Relaxed structures: R-3m PdCoO2(0001) on Fm-3m Pt(111)

1 cell of PdCoO2(0001) on 1 of Pt(111), with [11-20] along [10-1]; the film is strained by −1.2% and −1.2% in the plane and +0.7% along its normal. The learned potential PET-MAD placed the film on the substrate, for up to three pairs of terminations. DFT then relaxed up to 6 Å on each side of the interface, with the rest of the substrate held and the rest of the film rigid, and the same atoms of each slab alone.

The interface (2 Co, 4 O, 2 Pd and 6 Pt atoms), relaxed in r2SCAN+rVV10:
14
Lattice="2.7828 0 0 -1.3914 2.4099 0 0 0 38.4" pbc="T T F"
Pt 1.393 0.808 7.497
Pt 0.001 1.607 9.788
Pt 0 0 12.04
Pt 1.387 0.807 14.287
Pt -0.009 1.615 16.544
Pt 2.775 0.012 18.816
Pd 1.401 0.817 21.073
O 1.397 0.817 23.128
Co 0.006 0.013 24.098
O 0.006 1.619 25.074
Pd 0.008 1.621 27.073
O 0.008 1.625 29.035
Co 1.398 0.823 30.037
O 0.007 0.02 30.916

The strained slab of R-3m PdCoO2(0001) alone (2 Co, 4 O and 2 Pd atoms), relaxed in r2SCAN+rVV10:
8
Lattice="2.7828 0 0 -1.3914 2.4099 0 0 0 23.04" pbc="T T F"
Pd 1.415 0.82 6.588
O 1.407 0.812 8.647
Co 0.015 0.008 9.619
O 0.015 1.615 10.595
Pd 0.014 1.615 12.595
O 0.013 1.619 14.557
Co 1.404 0.817 15.558
O 0.013 0.014 16.438
